Relaxed surfaces of Ba3GaClTe4 (I4/mcm)

Miller indices refer to the conventional cell with roughly a = 8.8 Å, c = 15.8 Å. A slab's termination, or an adsorbate's site, needn't be the most stable one. Unless it was free, the lattice is the bulk crystal's, which may come from another functional.

A (112) slab (18 Ba, 6 Cl, 6 Ga and 24 Te atoms), relaxed in r2SCAN+rVV10 with the first 24 atoms held:
54
Lattice="10.1638 0 0 0 12.5024 0 0 0 30.587" pbc="T T F"
Te 3.766 3.126 12.275
Cl 6.319 0 12.829
Ga 1.237 3.126 12.829
Cl 6.319 6.251 12.829
Ga 1.237 9.377 12.829
Te 8.872 9.377 13.383
Te 2.541 7.385 13.846
Ba 5.588 9.377 13.766
Te 2.541 11.369 13.846
Te 7.478 3.126 15.17
Ba 9.478 0 15.294
Ba 4.397 1.188 15.294
Ba 4.397 5.063 15.294
Ba 9.478 6.251 15.294
Te 1.315 3.126 15.417
Te 6.252 7.385 16.741
Te 6.252 11.369 16.741
Ba 3.205 9.377 16.821
Te 10.085 9.377 17.204
Cl 2.474 0 17.758
Ga 7.556 3.126 17.758
Cl 2.474 6.251 17.758
Ga 7.556 9.377 17.758
Te 5.027 3.126 18.312
Te 2.744 2.067 7.94
Cl 0.387 6.201 8.4
Ga 4.99 2.973 8.523
Te 6.877 1.287 8.781
Ba 9.866 3.361 8.822
Te 5.956 5.265 8.867
Te 1.09 9.561 10.209
Te 5.402 9.356 10.314
Ba 3.039 6.62 10.402
Ba 8.237 7.374 10.381
Ba 8.147 11.316 10.619
Ba 3.489 12.301 10.595
Te 0.011 1.173 11.691
Ba 7.081 3.202 11.848
Te 10.086 5.145 11.918
Ba 1.712 3.202 18.74
Te 8.871 5.145 18.669
Te 8.783 1.173 18.896
Ba 0.646 11.316 19.968
Ba 5.304 12.301 19.992
Ba 5.754 6.62 20.185
Ba 0.556 7.374 20.206
Te 3.391 9.356 20.273
Te 7.703 9.561 20.378
Te 2.837 5.265 21.72
Te 1.916 1.287 21.806
Ba 9.091 3.361 21.765
Ga 3.804 2.973 22.064
Cl 8.406 6.201 22.187
Te 6.05 2.067 22.647

A (101) slab (12 Ba, 4 Cl, 4 Ga and 16 Te atoms), relaxed in r2SCAN+rVV10 with the first 15 atoms held:
36
Lattice="8.8405 0 0 -4.4203 9.1522 0 0 0 31.4755" pbc="T T F"
Ba -3.05 6.356 13.067
Te -1.409 3.502 13.368
Ga 0 1.374 13.802
Ba 4.42 1.374 13.802
Te 3.012 8.398 14.237
Ba 1.37 5.544 14.538
Te -1.409 7.624 15.641
Cl 4.42 4.883 15.738
Te 1.409 2.141 15.834
Ba -1.37 4.221 16.937
Te 5.829 1.367 17.238
Ga 0 8.391 17.673
Ba 4.42 8.391 17.673
Te 1.409 6.263 18.108
Ba 3.05 3.409 18.409
Te 2.471 2.952 7.931
Ba -1.278 8.908 9.091
Te 5.78 5.796 9.355
Ga 4.266 3.621 9.652
Te 5.867 1.499 10.131
Ba -0.079 3.689 10.23
Ba 2.999 7.68 10.744
Cl 0.075 6.874 11.302
Te 1.349 0.563 11.693
Te 3.096 4.295 11.944
Cl -0.095 2.692 19.423
Te 5.773 5.414 19.449
Te 2.956 0.092 19.603
Ba 5.928 2.086 20.9
Te 3.377 8.368 21.105
Ba 0.276 6.609 21.437
Ga 4.536 6.042 21.71
Te 2.809 4.034 21.902
Ba 1.73 0.597 22.703
Cl 4.666 0.254 23.072
Te -2.525 6.383 23.517

A (101) slab (18 Ba, 6 Cl, 6 Ga and 24 Te atoms), relaxed in r2SCAN+rVV10 with the first 15 atoms held:
54
Lattice="8.8405 0 0 -4.4203 9.1522 0 0 0 39.2166" pbc="T T F"
Ba -1.37 4.221 16.937
Te 5.829 1.367 17.238
Ga 0 8.391 17.673
Ba 4.42 8.391 17.673
Te 1.409 6.263 18.108
Ba 3.05 3.409 18.409
Te 5.829 5.489 19.512
Cl 0 2.748 19.608
Te 3.012 0.006 19.705
Ba 5.79 2.086 20.808
Te 3.012 8.384 21.109
Ba 0 6.256 21.544
Ga 4.42 6.256 21.544
Te 3.012 4.128 21.979
Ba 1.37 1.274 22.279
Te 2.403 3.052 7.891
Ba -1.314 9.008 9.028
Te 5.711 5.884 9.287
Ga 4.208 3.712 9.607
Te 5.813 1.619 10.128
Ba -0.131 3.782 10.207
Ba 2.946 7.771 10.633
Cl 0.041 6.931 11.04
Te 1.337 0.654 11.651
Te 3.036 4.409 11.899
Ba -3.093 6.437 12.975
Te -1.381 3.605 13.42
Ga -0.017 1.408 13.757
Ba 4.432 1.638 13.891
Te 2.903 8.467 14.076
Ba 1.47 5.511 14.654
Te -1.311 7.639 15.498
Cl 4.428 4.805 15.595
Te 1.402 2.097 15.792
Cl 4.414 0.505 23.252
Te -1.425 3.349 23.349
Te -2.962 7.044 23.505
Ba 3.042 9.1 24.717
Te 1.378 6.252 24.936
Ga 0.002 4.117 25.381
Ba 4.442 4.252 25.609
Te 1.483 2.028 25.75
Ba -1.417 8.255 26.248
Te 5.742 1.12 27.202
Cl 4.334 7.473 27.154
Te -1.379 4.937 27.415
Ba 1.513 6.924 28.67
Te 3.404 4.059 28.982
Ba 0.33 2.295 29.154
Ga 4.567 1.708 29.497
Te -1.6 8.867 29.716
Ba 6.206 5.389 30.53
Cl 0.292 5.084 30.866
Te 6.393 2 31.264

A (110) slab (12 Ba, 4 Cl, 4 Ga and 16 Te atoms), relaxed in r2SCAN+rVV10 with the first 10 atoms held:
36
Lattice="10.1638 0 0 -2.4742 9.858 0 0 0 28.3024" pbc="T T F"
Ba 1.922 2.465 12.963
Te 7.623 5.946 13.018
Te 3.911 8.841 13.018
Cl 0 0 14.151
Ba 7.004 2.465 14.151
Cl 3.845 4.929 14.151
Ba 0.685 7.394 14.151
Te 3.778 1.017 15.285
Te 0.066 3.912 15.285
Ba 5.767 7.394 15.339
Cl 1.858 4.686 7.046
Ba 0.82 7.16 8.358
Te 7.657 6.201 8.931
Te 3.937 8.65 8.929
Ba 1.925 2.654 9.131
Te 9.069 2.385 10.928
Ga 8.833 4.991 10.877
Te 0.067 9.392 10.907
Ga 2.71 9.831 10.862
Te 4.965 2.587 10.982
Ba 4.678 5.878 11.103
Ba 6.907 8.947 11.147
Te 1.316 5.449 11.187
Te 7.635 0.52 17.115
Ba 0.833 0.949 17.199
Ba 3.062 4.018 17.156
Te -1.354 7.516 17.32
Ga 4.988 0.061 17.425
Te 6.386 4.463 17.396
Ga -1.135 4.902 17.44
Te 2.75 7.314 17.374
Ba 5.77 7.583 19.171
Te 3.812 1.272 19.371
Te 0.092 3.721 19.374
Ba 7.139 2.231 19.945
Cl 5.703 9.615 21.257

A (100) slab (18 Ba, 6 Cl, 6 Ga and 24 Te atoms), relaxed in r2SCAN+rVV10 with the first 18 atoms held:
54
Lattice="8.8405 0 0 0 16.0281 0 0 0 27.4578" pbc="T T F"
Te 3.012 2.354 12.32
Te 5.829 5.66 12.32
Te 5.829 10.368 12.32
Te 3.012 13.674 12.32
Ba 5.79 0 12.359
Ba 3.05 8.014 12.359
Cl 0 0 13.729
Ba 0 4.007 13.729
Ga 4.42 4.007 13.729
Cl 0 8.014 13.729
Ba 0 12.021 13.729
Ga 4.42 12.021 13.729
Ba 3.05 0 15.099
Te 5.829 2.354 15.138
Te 3.012 5.66 15.138
Ba 5.79 8.014 15.099
Te 3.012 10.368 15.138
Te 5.829 13.674 15.138
Te 1.551 2.335 7.821
Te 7.29 5.679 7.821
Te 7.29 10.349 7.821
Te 1.551 13.693 7.821
Ba 7.502 0 8.047
Ba 1.338 8.014 8.047
Ga 0 4.007 9.044
Ga 0 12.021 9.044
Cl 4.663 0 9.28
Cl 4.177 8.014 9.28
Ba 4.42 4.007 9.546
Ba 4.42 12.021 9.546
Ba 1.511 0 10.526
Ba 7.33 8.014 10.526
Te 7.491 2.34 10.636
Te 1.349 5.674 10.636
Te 1.349 10.354 10.636
Te 7.491 13.688 10.636
Te 1.349 2.34 16.822
Te 7.491 5.674 16.822
Te 7.491 10.354 16.822
Te 1.349 13.688 16.822
Ba 7.33 0 16.932
Ba 1.511 8.014 16.932
Ba 4.42 4.007 17.912
Ba 4.42 12.021 17.912
Cl 4.177 0 18.178
Cl 4.663 8.014 18.178
Ga 0 4.007 18.413
Ga 0 12.021 18.413
Ba 1.338 0 19.411
Ba 7.502 8.014 19.411
Te 7.29 2.335 19.636
Te 1.551 5.679 19.636
Te 1.551 10.349 19.636
Te 7.29 13.693 19.636

A (312) slab (24 Ba, 8 Cl, 8 Ga and 32 Te atoms), relaxed in r2SCAN+rVV10 with the first 30 atoms held:
72
Lattice="10.1638 0 0 4.9484 23.3459 0 0 0 26.4904" pbc="T T F"
Ba 3.205 12.556 11.424
Te 2.541 8.976 11.513
Te 10.085 12.879 11.629
Ba 10.716 16.466 11.609
Ga 5.082 1.674 11.925
Cl 6.319 7.51 11.925
Ga 7.556 13.347 11.925
Cl 8.793 19.183 11.925
Te 2.553 2.142 12.222
Ba 6.871 21.901 12.242
Te 10.097 6.045 12.338
Ba 9.433 2.465 12.427
Te 6.252 11.421 13.063
Ba 9.478 9.592 13.245
Te 3.633 15.324 13.179
Ba 11.953 21.265 13.245
Te 7.634 15.532 13.311
Te 5.015 19.435 13.427
Ba 7.05 5.045 14.063
Te 6.385 1.466 14.152
Ba 4.397 8.955 14.249
Te 3.766 5.369 14.268
Cl 0 0 14.565
Ga 1.237 5.836 14.565
Cl 2.474 11.673 14.565
Ga 3.711 17.509 14.565
Ba 10.716 14.391 14.881
Te 11.346 17.977 14.862
Te 8.727 21.88 14.978
Ba 8.062 18.301 15.067
Te 1.808 6.745 7.99
Te 2.69 11.157 8.139
Ba 9.948 13.283 8.384
Te 6.391 20.633 8.696
Te 8.811 16.532 8.784
Ga 11.607 9.086 9.044
Ba 9.616 19.688 9.042
Ba 1.816 0.79 9.081
Ba 8.901 6.041 9.281
Cl 10.314 3.253 9.376
Te 8.989 9.506 9.441
Cl 12.424 14.853 9.524
Te 6.281 13.379 9.644
Te 12.833 18.682 9.828
Ba 5.646 9.901 9.876
Ga 14.345 20.654 9.918
Te 9.817 22.855 10.434
Ba 5.83 16.802 10.567
Te 13.908 23.016 10.65
Te 6.316 3.721 10.788
Ba 3.217 5.568 10.901
Ba 3.102 1.943 15.589
Te 10.166 3.79 15.702
Te 7.523 7.84 15.84
Ba 5.438 14.054 15.924
Te 11.614 8.001 16.056
Ga 7.086 10.202 16.572
Ba 5.621 20.955 16.614
Te 8.598 12.174 16.662
Te 4.987 17.477 16.847
Cl 9.007 16.003 16.966
Te 12.442 21.351 17.049
Cl 6.169 4.257 17.114
Ba 7.582 1.47 17.209
Ba 4.503 6.721 17.41
Ba 11.815 11.168 17.449
Ga 9.824 21.77 17.447
Te 12.62 14.324 17.707
Te 4.877 10.223 17.795
Ba 11.483 17.574 18.106
Te 8.577 19.7 18.351
Te 4.511 0.765 18.5

A (314) slab (30 Ba, 10 Cl, 10 Ga and 40 Te atoms), relaxed in r2SCAN+rVV10 with the first 37 atoms held:
90
Lattice="10.1638 0 0 -2.4742 26.8779 0 0 0 28.5247" pbc="T T F"
Ba 1.922 17.245 12.05
Te 7.623 26.497 11.955
Ba 3.114 21.819 12.211
Ba 3.159 4.912 12.486
Cl 0 11.631 12.486
Ba 7.004 18.351 12.486
Cl 3.845 25.07 12.486
Ba 7.05 1.444 12.76
Ba 8.241 6.017 12.921
Te 0.066 23.643 13.016
Te 3.766 1.303 13.117
Te -0.066 3.326 13.417
Te 1.159 7.865 13.517
Ga 1.237 1.1 13.632
Ga 5.082 14.539 13.632
Te 5.16 7.774 13.746
Te 6.385 12.313 13.847
Te 2.553 14.336 14.147
Te 3.778 18.874 14.248
Ba 8.241 9.622 14.342
Ba -0.731 14.195 14.504
Cl 6.319 4.008 14.778
Ba 3.159 10.727 14.778
Cl 0 17.447 14.778
Ba 7.004 24.166 14.778
Ba 0.731 20.698 15.053
Ba 1.922 25.272 15.214
Te 6.385 16.019 15.309
Te 7.611 20.558 15.409
Te 3.778 22.581 15.709
Te 7.478 0.241 15.81
Ga 1.237 6.916 15.925
Ga 5.082 20.354 15.925
Te 1.315 0.151 16.039
Te 2.541 4.689 16.14
Te 8.872 6.712 16.44
Te -0.066 11.251 16.541
Cl 0.325 0.015 8.249
Te -0.708 23.208 8.895
Te 6.366 0.309 9.245
Te 2.759 2.951 9.331
Ba 6.405 24.64 9.488
Ga 5.162 2.475 9.63
Te 3.9 6.896 9.684
Ba 9.638 2.524 9.798
Ba 0.444 26.241 10.162
Ba 1.063 8.554 10.302
Cl 0.064 5.683 10.438
Te 6.659 4.216 10.627
Ba 7.087 12.601 10.663
Cl 3.878 19.216 10.685
Te 7.735 9.123 10.851
Ba 1.916 13.44 10.932
Ga 5.159 8.542 11.14
Te 3.821 10.834 11.071
Te -0.901 15.323 11.216
Te 4.96 15.391 11.157
Ga -1.15 22.181 11.181
Te -0.076 19.863 11.709
Te 6.464 22.049 11.827
Ba 4.468 1.973 16.651
Ba 5.509 6.575 16.783
Ba 2.792 16.779 16.909
Ba 9.39 3.03 16.979
Ba 7.01 13.041 17.253
Ba 8.356 17.732 17.316
Cl 0.141 23.302 17.436
Cl 6.445 10.025 17.492
Te 2.522 8.327 17.71
Te 3.671 13.175 17.832
Te -0.219 14.914 18.13
Te 5.227 19.379 18.412
Te 0.89 19.519 18.379
Ga 5.103 26.421 18.411
Ga 1.11 12.672 18.459
Ba -1.965 21.432 18.65
Te 6.346 24.061 18.561
Te 2.545 25.854 18.778
Te 6.213 3.811 18.899
Ba 3.072 22.348 18.873
Ba 9.292 8.936 19.077
Cl 2.543 2.27 19.188
Ba -0.949 26.174 19.169
Ba 2.988 5.201 19.614
Ba 4.033 10.404 19.732
Te 8.95 1.127 19.866
Ga 7.522 5.636 20.012
Te 5.94 7.586 20.446
Te -0.239 5.809 20.633
Te 0.915 11.439 20.705

A (314) slab (48 Ba, 16 Cl, 16 Ga and 64 Te atoms), relaxed in r2SCAN+rVV10 with the first 37 atoms held:
144
Lattice="10.1638 0 0 -2.4742 26.8779 0 0 0 35.403" pbc="T T F"
Te 7.611 20.558 15.409
Te 3.778 22.581 15.709
Te 7.478 0.241 15.81
Ga 1.237 6.916 15.925
Ga 5.082 20.354 15.925
Te 1.315 0.151 16.039
Te 2.541 4.689 16.14
Te 8.872 6.712 16.44
Te -0.066 11.251 16.541
Ba 4.397 1.998 16.635
Ba 5.588 6.572 16.796
Ba 9.478 3.104 17.071
Cl 6.319 9.823 17.071
Ba 3.159 16.543 17.071
Cl 0 23.262 17.071
Ba 7.05 13.075 17.346
Ba 8.241 17.648 17.507
Te 2.541 8.396 17.601
Te 3.766 12.934 17.702
Te -0.066 14.957 18.002
Te 1.159 19.496 18.103
Ga 1.237 12.731 18.217
Ga 5.082 26.17 18.217
Te 5.16 19.405 18.332
Te 6.385 23.944 18.433
Te 2.553 25.967 18.733
Te 6.252 3.627 18.834
Ba -1.922 21.253 18.928
Ba -0.731 25.826 19.089
Cl 2.474 2.2 19.364
Ba -0.685 8.919 19.364
Cl 6.319 15.639 19.364
Ba 3.159 22.358 19.364
Ba 3.205 5.451 19.639
Ba 4.397 10.025 19.8
Te 8.86 0.773 19.894
Te -0.079 5.311 19.995
Cl 0.438 0.057 8.213
Te -0.511 23.206 8.847
Te 2.861 2.885 9.231
Te 6.378 0.126 9.325
Ba 6.587 24.627 9.297
Ga 5.243 2.358 9.6
Te 3.953 6.896 9.575
Ba 9.744 2.523 9.827
Ba 0.468 26.234 10.224
Ba 1.122 8.537 10.294
Cl 0.208 5.615 10.47
Te 6.724 4.11 10.587
Cl 3.992 19.202 10.671
Te 7.777 9.065 10.768
Ba 7.123 12.545 10.834
Ba 1.901 13.422 11.003
Ga 5.201 8.517 11.074
Te 3.837 10.807 11.075
Te -0.877 15.384 11.085
Te 4.911 15.378 11.077
Ga -1.066 22.207 11.129
Te 6.5 22.096 11.643
Te -0.123 19.858 11.682
Ba 1.911 17.305 12.046
Te 7.579 26.475 11.974
Ba 3.145 21.837 12.058
Ba 3.135 4.902 12.312
Ba 6.72 18.49 12.297
Cl -0.205 11.704 12.432
Ba 7.125 1.295 12.717
Cl 3.927 24.943 12.708
Ba 8.25 5.975 12.876
Te 0.101 23.644 13.011
Te 3.802 1.351 13.138
Te -0.046 3.271 13.424
Te 1.151 7.945 13.548
Ga 5.021 14.601 13.542
Ga 1.269 1.071 13.629
Te 5.258 7.74 13.656
Te 6.318 12.354 14.066
Ba 8.237 9.605 14.292
Te 2.541 14.285 14.258
Ba -0.803 14.39 14.348
Te 3.697 18.881 14.352
Ba 6.907 24.13 14.602
Ba 3.259 10.617 14.756
Cl 6.399 3.977 14.863
Cl 0.104 17.408 14.928
Ba 0.706 20.761 15.002
Te 6.343 16.086 15.25
Ba 1.922 25.268 15.18
Te 6.243 7.332 20.31
Te 7.475 11.87 20.433
Ga 7.558 5.105 20.499
Ga 1.217 18.588 20.512
Te 1.33 11.885 20.697
Te 2.466 16.314 20.836
Te -1.326 18.365 21.027
Ba 4.438 13.662 21.099
Te -0.024 22.868 21.182
Ba 5.54 18.214 21.378
Ba 5.543 1.407 21.542
Ba -0.849 14.823 21.519
Cl 2.426 8.044 21.735
Cl 6.478 21.431 21.767
Ba 7.131 24.687 21.983
Ba 0.562 2.407 22.093
Te 3.802 24.627 22.193
Te 2.46 20.003 22.334
Te 0.05 26.549 22.422
Te 3.545 4.233 22.772
Ga 7.471 10.923 22.83
Te 7.643 4.1 22.896
Ga 1.316 24.277 22.922
Te 8.739 8.683 23.086
Te 4.91 10.708 23.28
Te 6.23 15.34 23.358
Ba 0.556 6 23.543
Ba 1.566 10.6 23.722
Ba -1.072 20.69 23.78
Ba 5.449 7.054 23.878
Cl 9.03 0.382 24.145
Ba 3.128 17.033 24.196
Ba 4.545 21.767 24.182
Te 8.75 12.338 24.612
Cl 2.592 14.038 24.563
Te -0.223 17.185 24.744
Te 6.06 18.937 25.028
Ga 7.388 16.694 25.342
Te 7.266 23.542 25.271
Te 4.989 1.211 25.417
Ga 3.685 3.535 25.368
Te 1.466 23.411 25.375
Ba 4.43 25.49 25.446
Ba -0.716 26.388 25.63
Te 1.121 2.97 25.693
Te 2.287 7.818 25.799
Ba 5.388 12.964 25.899
Ba 7.788 3.365 26.074
Cl 8.802 6.284 26.096
Ba 9.223 9.224 26.552
Ba 0.108 14.413 26.641
Te 5.041 5.156 26.79
Ga 3.561 9.648 26.948
Te 1.927 11.54 27.402
Te 5.979 9.845 27.494
Te 7.133 15.445 27.573

A (213) slab (48 Ba, 16 Cl, 16 Ga and 64 Te atoms), relaxed in r2SCAN+rVV10 with the first 62 atoms held:
144
Lattice="19.768 0 0 -3.9536 19.9393 0 0 0 28.5123" pbc="T T F"
Te 0.087 0.085 11.972
Te -1.89 10.055 11.972
Ba 6.069 3.163 12.175
Ba 4.092 13.133 12.175
Te 11.948 6.221 12.35
Te 9.971 16.191 12.35
Te 15.184 0.408 12.408
Te 13.208 10.378 12.408
Te 8.537 0.511 12.548
Te 6.56 10.481 12.548
Ba 1.364 3.445 12.555
Ba -0.613 13.415 12.555
Cl 17.791 3.528 12.667
Cl 15.814 13.497 12.667
Ba 14.45 3.61 12.779
Te 7.277 6.544 12.786
Ba 12.473 13.58 12.779
Te 5.3 16.514 12.786
Te 0.63 6.647 12.926
Te -1.347 16.617 12.926
Te 3.867 0.834 12.985
Te 1.89 10.804 12.985
Ba 9.745 3.892 13.16
Ba 7.768 13.862 13.16
Te 15.728 6.97 13.362
Te 13.751 16.94 13.362
Ga 0 9.1 13.462
Ba 9.884 9.1 13.462
Ga -1.977 19.07 13.462
Ba 7.907 19.07 13.462
Cl 3.954 4.704 14.256
Cl 1.977 14.673 14.256
Ga 7.907 0.307 15.051
Ba 17.791 0.307 15.051
Te 11.948 2.437 15.15
Ga 5.93 10.276 15.051
Ba 15.814 10.276 15.051
Te 9.971 12.406 15.15
Ba 17.93 5.515 15.353
Ba 15.953 15.485 15.353
Te 4.041 8.573 15.528
Te 2.064 18.542 15.528
Te 7.277 2.76 15.586
Te 5.3 12.73 15.586
Te 0.63 2.863 15.726
Ba 13.225 5.797 15.734
Te -1.347 12.833 15.726
Ba 11.248 15.767 15.734
Cl 9.884 5.879 15.845
Cl 7.907 15.849 15.845
Ba 6.543 5.962 15.957
Te -0.63 8.896 15.964
Ba 4.566 15.932 15.957
Te -2.607 18.865 15.964
Te 12.491 8.999 16.104
Te 10.514 18.969 16.104
Te 15.728 3.186 16.163
Te 13.751 13.156 16.163
Ba 1.838 6.244 16.338
Ba -0.139 16.214 16.338
Te 7.82 9.322 16.54
Te 5.844 19.292 16.54
Cl 15.762 19.796 8.344
Te 5.714 7.698 8.828
Te 0.816 7.908 8.792
Te -1.799 13.495 8.814
Te 3.712 17.606 8.787
Te -0.848 17.758 8.762
Te 0.021 3.778 9.054
Ba 11.951 5.499 9.181
Te 14.468 8.224 9.216
Ba 9.921 15.475 9.177
Te 12.315 18.146 9.199
Ba 8.83 0.753 9.303
Ba 13.771 0.804 9.337
Ba 6.99 10.754 9.329
Ba 11.846 10.765 9.308
Ga -0.248 15.429 9.253
Te 15.149 3.922 9.366
Ga 1.662 5.655 9.373
Te 13.142 13.923 9.36
Ba 2.605 1.108 9.498
Ba 0.907 11.161 9.607
Cl 5.781 1.136 9.706
Te 8.678 4.273 9.712
Te 9.699 8.389 9.727
Cl 3.928 11.121 9.703
Te 6.683 14.24 9.722
Te 7.665 18.383 9.741
Ba 17.637 1.487 10.009
Ga 7.668 6.691 10.118
Ga 5.665 16.664 10.129
Ba 15.675 17.014 10.074
Te 3.774 4.574 10.172
Ba 15.596 11.68 10.219
Te 1.851 14.532 10.254
Ba 17.668 6.374 10.443
Cl 9.803 12.387 10.933
Cl 11.803 2.483 10.968
Ga 13.888 7.926 11.738
Ba 1.945 17.927 11.79
Ga 11.89 17.889 11.759
Ba 4.01 7.88 11.878
Ba 1.92 11.497 16.634
Ba 3.985 1.449 16.722
Ga 13.808 1.487 16.753
Ga 11.81 11.45 16.774
Cl 13.896 16.893 17.545
Cl 15.895 6.99 17.579
Ba 8.031 13.003 18.069
Te 4.079 4.845 18.259
Ba 10.102 7.697 18.293
Te 2.157 14.803 18.34
Ba 10.024 2.362 18.438
Ga 0.265 2.713 18.383
Ga -1.738 12.685 18.394
Ba 8.062 17.889 18.504
Te 18.034 0.993 18.771
Te -0.753 5.137 18.79
Cl 2.002 8.256 18.809
Te 16 10.988 18.785
Te -2.748 15.104 18.8
Cl 0.15 18.241 18.807
Ba 5.023 8.215 18.905
Ba 3.326 18.269 19.015
Ga 4.268 13.721 19.14
Te 10.55 15.455 19.146
Te 12.556 5.453 19.152
Ba -1.059 8.623 19.183
Ba 13.852 8.611 19.204
Ba -2.899 18.624 19.21
Ba 11.927 18.573 19.175
Te 13.383 1.231 19.314
Ga 6.178 3.947 19.259
Ba 15.778 3.901 19.335
Te 11.231 11.153 19.297
Ba 13.748 13.878 19.331
Te 5.91 15.598 19.458
Te 2.218 1.771 19.725
Te 7.73 5.882 19.699
Te 5.115 11.468 19.72
Te 0.216 11.679 19.684
Te 6.778 1.618 19.751
Cl 5.983 19.52 20.169

A (103) slab (36 Ba, 12 Cl, 12 Ga and 48 Te atoms), relaxed in r2SCAN+rVV10 with the first 38 atoms held:
108
Lattice="16.1125 0 0 4.8506 17.0027 0 0 0 29.5176" pbc="T T F"
Cl 12.823 0.939 12.473
Cl 15.248 9.44 12.473
Te 2.398 7.044 12.929
Te 4.824 15.546 12.929
Ba 12.532 4.194 13.181
Ba 14.957 12.695 13.181
Te 6.468 1.287 13.473
Te 8.893 9.788 13.473
Ba 3.554 3.583 13.616
Ga 4.766 7.833 13.616
Ba 5.979 12.084 13.616
Ga 7.192 16.335 13.616
Te 15.979 3.17 13.758
Te 18.404 11.671 13.758
Ba 9.936 0.337 14.05
Ba 12.362 8.839 14.05
Te 6.362 5.914 14.302
Te 8.787 14.415 14.302
Cl 10.397 6.227 14.759
Cl 12.823 14.728 14.759
Te 14.433 6.541 15.216
Te 16.858 15.042 15.216
Ba 8.433 3.615 15.467
Ba 10.858 12.117 15.467
Te 2.391 0.783 15.759
Te 4.816 9.284 15.759
Ba 14.816 0.37 15.902
Ga 16.028 4.621 15.902
Ba 17.241 8.871 15.902
Ga 18.454 13.122 15.902
Te 11.901 2.666 16.045
Te 14.326 11.168 16.045
Ba 8.263 8.261 16.337
Ba 10.688 16.762 16.337
Te 2.284 5.41 16.588
Te 4.709 13.911 16.588
Cl 5.547 3.014 17.045
Cl 7.972 11.516 17.045
Cl 1.512 0.719 7.976
Te 9.55 4.899 8.296
Te 11.992 13.341 8.293
Ba 4.033 2.113 8.798
Te 16.517 8.022 8.815
Ba 6.635 10.778 8.859
Te 18.711 16.465 8.881
Te 7.187 0.846 9.119
Te 9.661 9.39 9.14
Ga 11.646 5.362 9.449
Ba 11.028 1.494 9.464
Ba 13.462 10.041 9.455
Ga 14.07 13.864 9.456
Ba 5.674 15.176 9.496
Te 13.658 3.859 9.608
Te 16.095 12.374 9.616
Ba 3.265 6.507 9.658
Cl 4.148 12.41 9.775
Cl 1.674 4.002 10.134
Te 5.677 4.494 10.651
Te 8.086 13.061 10.703
Ba 15.778 1.545 10.761
Ba 18.109 10.079 10.938
Ga 7.185 2.398 11.171
Te 12.14 7.182 11.197
Ga 9.618 10.947 11.199
Te 14.519 15.672 11.217
Te 5.448 8.927 11.279
Te 3.09 0.469 11.432
Ba 8.496 6.72 11.417
Ba 10.923 15.255 11.443
Ba 15.532 6.255 11.534
Ba 17.927 14.796 11.618
Te 9.517 3.286 12.098
Te 11.951 11.793 12.103
Te 8.844 0.661 17.414
Te 11.277 9.168 17.42
Ba 7.718 14.661 17.9
Ba 5.262 6.199 17.984
Ba 12.298 5.734 18.1
Te 17.705 11.985 18.085
Ba 14.723 14.201 18.075
Te 15.347 3.527 18.239
Ga 11.177 1.507 18.318
Te 8.655 5.272 18.321
Ga 13.609 10.056 18.347
Te 11.126 13.785 18.3
Ba 2.686 2.375 18.58
Ba 5.016 10.909 18.757
Te 17.559 16.396 18.815
Te 15.118 7.96 18.867
Cl 3.008 8.452 19.383
Cl 0.534 0.044 19.742
Te 4.7 0.08 19.902
Ba 17.53 5.947 19.86
Te 7.136 8.595 19.909
Ba 19.971 14.281 20.021
Ba 7.332 2.413 20.062
Ga 9.149 7.092 20.069
Ba 9.766 10.96 20.054
Ga 11.576 15.593 20.062
Te 11.134 3.064 20.378
Te 13.607 11.608 20.399
Te 6.934 12.992 20.637
Ba 14.16 1.676 20.659
Te 4.278 4.432 20.703
Ba 16.761 10.341 20.72
Te 11.244 7.555 21.222
Te 13.653 16.116 21.224
Cl 19.283 11.735 21.541
